Relaxed structures: P4/mmm MnIr(110) on Pm-3m TmMg(110)

3 cells of MnIr(110) on 2 of TmMg(110), with [1-10] along [001]; the film is strained by −2.1% and −3.2% in the plane and +2.9% along its normal. The learned potential PET-MAD placed the film on the substrate, for up to three pairs of terminations. DFT then relaxed up to 6 Å on each side of the interface, with the rest of the substrate held and the rest of the film rigid, and the same atoms of each slab alone.

The interface (18 Ir, 10 Mg, 18 Mn and 10 Tm atoms), relaxed in r2SCAN+rVV10:
56
Lattice="3.7361 0 0 0 10.5673 0 0 0 38.4" pbc="T T F"
Mg 1.867 2.632 7.574
Mg 1.867 7.916 7.574
Tm 3.735 5.273 7.725
Tm 3.735 10.557 7.725
Tm 3.731 2.64 10.268
Tm 3.731 7.924 10.268
Mg 1.868 0 10.35
Mg 1.868 5.284 10.35
Tm 0 0 13.006
Mg 1.868 2.642 13.006
Tm 0 5.284 13.006
Mg 1.868 7.925 13.006
Tm 3.725 2.647 15.637
Mg 1.885 0.011 15.694
Mg 1.885 5.285 15.702
Tm 0.03 7.931 15.719
Mg 1.83 2.642 18.324
Tm 0.068 5.451 18.447
Tm 0.071 10.413 18.43
Mg 2.004 7.938 18.539
Ir 2.154 9.82 20.637
Ir 2.157 6.104 20.651
Mn 0.263 7.963 20.662
Mn 0.327 0.988 20.941
Ir 2.206 2.704 20.879
Mn 0.328 4.394 20.977
Ir 0.3 6.239 22.736
Mn 2.168 7.971 22.656
Ir 0.3 9.706 22.724
Mn 2.183 0.906 22.79
Mn 2.183 4.466 22.812
Ir 0.325 2.682 22.866
Ir 2.176 6.228 24.732
Mn 0.309 7.973 24.743
Ir 2.176 9.715 24.727
Mn 0.312 0.902 24.763
Ir 2.185 2.683 24.774
Mn 0.312 4.468 24.765
Mn 2.18 0.925 26.721
Ir 0.312 2.687 26.721
Mn 2.18 4.448 26.721
Ir 0.312 6.209 26.721
Mn 2.18 7.97 26.721
Ir 0.312 9.731 26.721
Mn 0.312 0.925 28.706
Ir 2.18 2.687 28.706
Mn 0.312 4.448 28.706
Ir 2.18 6.209 28.706
Mn 0.312 7.97 28.706
Ir 2.18 9.731 28.706
Mn 2.18 0.925 30.692
Ir 0.312 2.687 30.692
Mn 2.18 4.448 30.692
Ir 0.312 6.209 30.692
Mn 2.18 7.97 30.692
Ir 0.312 9.731 30.692

The strained slab of P4/mmm MnIr(110) alone (18 Ir and 18 Mn atoms), relaxed in r2SCAN+rVV10:
36
Lattice="3.7361 0 0 0 10.5673 0 0 0 23.04" pbc="T T F"
Mn 0.333 0.92 6.518
Mn 0.333 4.442 6.518
Mn 0.333 7.965 6.518
Ir 2.201 2.681 6.647
Ir 2.201 6.203 6.647
Ir 2.201 9.726 6.647
Mn 2.201 0.919 8.582
Ir 0.333 2.681 8.575
Mn 2.201 4.442 8.582
Ir 0.333 6.203 8.575
Mn 2.201 7.964 8.582
Ir 0.333 9.726 8.575
Mn 0.333 0.92 10.542
Mn 0.333 4.442 10.542
Mn 0.333 7.965 10.542
Ir 2.201 2.681 10.551
Ir 2.201 6.203 10.551
Ir 2.201 9.726 10.551
Mn 2.201 0.92 12.513
Ir 0.333 2.681 12.513
Mn 2.201 4.442 12.513
Ir 0.333 6.203 12.513
Mn 2.201 7.965 12.513
Ir 0.333 9.726 12.513
Mn 0.333 0.92 14.498
Ir 2.201 2.681 14.498
Mn 0.333 4.442 14.498
Ir 2.201 6.203 14.498
Mn 0.333 7.965 14.498
Ir 2.201 9.726 14.498
Mn 2.201 0.92 16.483
Ir 0.333 2.681 16.483
Mn 2.201 4.442 16.483
Ir 0.333 6.203 16.483
Mn 2.201 7.965 16.483
Ir 0.333 9.726 16.483
